Relaxed crystal structures

Ni2NbSn (Fm-3m), relaxed in r2SCAN:
{"group": "Fm-3m", "cell": {"a": 6.149}, "sites": [["Nb", "4a", 0, 0, 0], ["Sn", "4b", 0.5, 0.5, 0.5], ["Ni", "8c", 0.25, 0.25, 0.25]]}

Hf2Ni2Sn (P42/mnm), relaxed in r2SCAN:
{"group": "P4_2/mnm", "cell": {"a": 7.018, "c": 6.744}, "sites": [["Hf", "4f", 0.3476, 0.3476, 0], ["Hf", "4g", 0.1806, 0.8194, 0], ["Ni", "8j", 0.1266, 0.1266, 0.2145], ["Sn", "4d", 0, 0.5, 0.25]]}

TaNi6Sn (Pmm2), relaxed in r2SCAN:
{"group": "Pmm2", "cell": {"a": 5.169, "b": 4.193, "c": 4.52}, "sites": [["Ta", "1a", 0, 0, 0.655], ["Ni", "1c", 0.5, 0, 0.68], ["Ni", "2e", 0.2462, 0, 0.1502], ["Sn", "1d", 0.5, 0.5, 0.3305], ["Ni", "1b", 0, 0.5, 0.3035], ["Ni", "2f", 0.2489, 0.5, 0.8269]]}

TaNi6Sn (P4/mmm), relaxed in r2SCAN:
{"group": "P4/mmm", "cell": {"a": 3.665, "c": 7.316}, "sites": [["Ta", "1a", 0, 0, 0], ["Sn", "1b", 0, 0, 0.5], ["Ni", "1c", 0.5, 0.5, 0], ["Ni", "1d", 0.5, 0.5, 0.5], ["Ni", "4i", 0, 0.5, 0.241]]}

Ta3Ni4Sn4 (I-42m), relaxed in r2SCAN:
{"group": "I-42m", "cell": {"a": 5.945, "c": 11.764}, "sites": [["Ta", "2b", 0, 0, 0.5], ["Ta", "4d", 0, 0.5, 0.25], ["Ni", "8i", 0.2715, 0.2715, 0.1321], ["Sn", "4c", 0, 0.5, 0], ["Sn", "4e", 0, 0, 0.226]]}

Ni6SnGe3Si2 (Pmn21), relaxed in r2SCAN:
{"group": "Pmn2_1", "cell": {"a": 10.186, "b": 5.427, "c": 5.818}, "sites": [["Sn", "2a", 0, 0.9468, 0.583], ["Ge", "4b", 0.3348, 0.9425, 0.5653], ["Si", "4b", 0.1638, 0.5636, 0.4103], ["Ge", "2a", 0, 0.444, 0.8947], ["Ni", "2a", 0, 0.7424, 0.1813], ["Ni", "4b", 0.3216, 0.7356, 0.1802], ["Ni", "2a", 0, 0.2759, 0.2862], ["Ni", "4b", 0.3189, 0.2711, 0.3006]]}

Ni3SnSi (P-6m2), relaxed in r2SCAN:
{"group": "P-6m2", "cell": {"a": 3.857, "c": 5.162}, "sites": [["Ni", "2g", 0, 0, 0.2378], ["Si", "1c", "1/3", "2/3", 0], ["Ni", "1e", "2/3", "1/3", 0], ["Sn", "1f", "2/3", "1/3", 0.5]]}

Ni6Sn2GeSi (P-6m2), relaxed in r2SCAN:
{"group": "P-6m2", "cell": {"a": 3.9, "c": 10.306}, "sites": [["Ni", "2g", 0, 0, 0.1183], ["Ni", "2g", 0, 0, 0.3777], ["Si", "1c", "1/3", "2/3", 0], ["Ge", "1d", "1/3", "2/3", 0.5], ["Ni", "1e", "2/3", "1/3", 0], ["Ni", "1f", "2/3", "1/3", 0.5], ["Sn", "2i", "2/3", "1/3", 0.2488]]}

Ni6Sn2GeSi (P-6m2), relaxed in PBEsol:
{"group": "P-6m2", "cell": {"a": 3.891, "c": 10.261}, "sites": [["Ni", "2g", 0, 0, 0.1186], ["Ni", "2g", 0, 0, 0.3778], ["Si", "1c", "1/3", "2/3", 0], ["Ge", "1d", "1/3", "2/3", 0.5], ["Ni", "1e", "2/3", "1/3", 0], ["Ni", "1f", "2/3", "1/3", 0.5], ["Sn", "2i", "2/3", "1/3", 0.2489]]}

Ni6Sn2GeSi (Pmm2), relaxed in PBEsol:
{"group": "Pmm2", "cell": {"a": 3.893, "b": 5.135, "c": 6.732}, "sites": [["Si", "1a", 0, 0, 0], ["Ge", "1c", 0.5, 0, 0.5028], ["Ni", "1a", 0, 0, 0.3289], ["Ni", "1c", 0.5, 0, 0.8405], ["Sn", "1b", 0, 0.5, 0.3343], ["Sn", "1d", 0.5, 0.5, 0.8356], ["Ni", "2g", 0, 0.241, 0.672], ["Ni", "2h", 0.5, 0.2405, 0.1656]]}

Ta5Ni6Sn6 (Cm), relaxed in PBEsol:
{"group": "Cm", "cell": {"a": 7.219, "b": 12.51, "c": 7.209, "beta": 109.51}, "sites": [["Ta", "4b", 0, 0.3339, 0], ["Ta", "4b", 0.0029, 0.1687, 0.503], ["Ta", "2a", 0.4983, 0, 0.5027], ["Sn", "2a", 0.7631, 0, 0.2415], ["Sn", "2a", 0.2285, 0, 0.7722], ["Sn", "4b", 0.7673, 0.1536, 0.762], ["Sn", "4b", 0.2391, 0.1591, 0.2407], ["Ni", "2a", 0.1339, 0, 0.403], ["Ni", "2a", 0.5988, 0, 0.868], ["Ni", "4b", 0.1349, 0.1799, 0.869], ["Ni", "4b", 0.1261, 0.3338, 0.3766]]}

Ta5Ni6Sn6 (Cm), relaxed in r2SCAN:
{"group": "Cm", "cell": {"a": 7.253, "b": 12.569, "c": 7.246, "beta": 109.49}, "sites": [["Ta", "4b", 0, 0.3339, 0], ["Ta", "4b", 0.0032, 0.1684, 0.5036], ["Ta", "2a", 0.4983, 0, 0.5034], ["Sn", "2a", 0.7629, 0, 0.242], ["Sn", "2a", 0.2295, 0, 0.7718], ["Sn", "4b", 0.7669, 0.1541, 0.7619], ["Sn", "4b", 0.2395, 0.1594, 0.2414], ["Ni", "2a", 0.1341, 0, 0.4034], ["Ni", "2a", 0.599, 0, 0.8682], ["Ni", "4b", 0.1349, 0.1798, 0.8693], ["Ni", "4b", 0.1262, 0.3338, 0.3769]]}

Ta5Ni6Sn6 (P31), relaxed in r2SCAN:
{"group": "P3_1", "cell": {"a": 7.255, "c": 20.492}, "sites": [["Ta", "3a", 0.2214, 0.4433, 0], ["Ta", "3a", 0.556, 0.1111, 0], ["Ta", "3a", 0.2221, 0.7743, 0.1679], ["Ta", "3a", 0.8855, 0.111, 0.1678], ["Ta", "3a", 0.5587, 0.4475, 0.1679], ["Sn", "3a", 0.5703, 0.7775, 0.0805], ["Sn", "3a", 0.889, 0.4601, 0.0803], ["Sn", "3a", 0.2078, 0.0962, 0.0808], ["Sn", "3a", 0.197, 0.7778, 0.9206], ["Sn", "3a", 0.8888, 0.0829, 0.924], ["Sn", "3a", 0.5806, 0.4696, 0.9206], ["Ni", "3a", 0.8896, 0.7785, 0.1345], ["Ni", "3a", 0.222, 0.4435, 0.1256], ["Ni", "3a", 0.555, 0.1111, 0.1256], ["Ni", "3a", 0.5291, 0.7762, 0.9564], ["Ni", "3a", 0.8888, 0.4204, 0.9561], ["Ni", "3a", 0.2486, 0.1359, 0.9564]]}

Ta5Ni6Sn6 (P31m), relaxed in r2SCAN:
{"group": "P31m", "cell": {"a": 7.354, "c": 6.329}, "sites": [["Ta", "2b", "1/3", "2/3", 0], ["Ta", "2b", "1/3", "2/3", 0.4913], ["Ta", "1a", 0, 0, 0.496], ["Sn", "3c", 0.3066, 0, 0.2298], ["Sn", "3c", 0.6812, 0, 0.7593], ["Ni", "3c", 0.6398, 0, 0.1573], ["Ni", "3c", 0.3422, 0, 0.6322]]}
